Relaxed crystal structures

La2UN3 (Immm), relaxed in r2SCAN:
{"group": "Immm", "cell": {"a": 3.59, "b": 5.139, "c": 11.023}, "sites": [["La", "4i", 0, 0, 0.3341], ["U", "2a", 0, 0, 0], ["N", "2d", 0.5, 0, 0.5], ["N", "4j", 0.5, 0, 0.1327]]}

CrU2N3 (Immm), relaxed in r2SCAN:
{"group": "Immm", "cell": {"a": 3.798, "b": 3.329, "c": 12.313}, "sites": [["U", "4i", 0, 0, 0.3536], ["Cr", "2a", 0, 0, 0], ["N", "4i", 0, 0, 0.168], ["N", "2b", 0.5, 0, 0]]}

CrU2N3 (Immm), no spin, relaxed in r2SCAN:
{"group": "Immm", "cell": {"a": 3.695, "b": 3.303, "c": 12.122}, "sites": [["U", "4i", 0, 0, 0.356], ["Cr", "2a", 0, 0, 0], ["N", "4i", 0, 0, 0.1707], ["N", "2b", 0.5, 0, 0]]}

Ti2TaN3 (Immm), relaxed in r2SCAN:
{"group": "Immm", "cell": {"a": 3.034, "b": 4.29, "c": 9.118}, "sites": [["Ti", "4i", 0, 0, 0.3312], ["Ta", "2a", 0, 0, 0], ["N", "2d", 0.5, 0, 0.5], ["N", "4j", 0.5, 0, 0.1697]]}

Ta2VN3 (P-62m), relaxed in r2SCAN:
{"group": "P-62m", "cell": {"a": 4.983, "c": 2.816}, "sites": [["V", "1a", 0, 0, 0], ["Ta", "2c", "1/3", "2/3", 0], ["N", "3g", 0.3295, 0, 0.5]]}

W2ReN3 (P4/mmm), relaxed in r2SCAN:
{"group": "P4/mmm", "cell": {"a": 4.073, "c": 4.087}, "sites": [["Re", "1c", 0.5, 0.5, 0], ["W", "2e", 0, 0.5, 0.5], ["N", "2f", 0, 0.5, 0], ["N", "1b", 0, 0, 0.5]]}

TaW2N3 (P4/mmm), relaxed in r2SCAN:
{"group": "P4/mmm", "cell": {"a": 4.159, "c": 4.105}, "sites": [["Ta", "1c", 0.5, 0.5, 0], ["W", "2e", 0, 0.5, 0.5], ["N", "2f", 0, 0.5, 0], ["N", "1b", 0, 0, 0.5]]}

Ta2NbN3 (P-6m2), relaxed in r2SCAN:
{"group": "P-6m2", "cell": {"a": 2.942, "c": 8.648}, "sites": [["Nb", "1a", 0, 0, 0], ["Ta", "2g", 0, 0, 0.3333], ["N", "2h", "1/3", "2/3", 0.1681], ["N", "1d", "1/3", "2/3", 0.5]]}
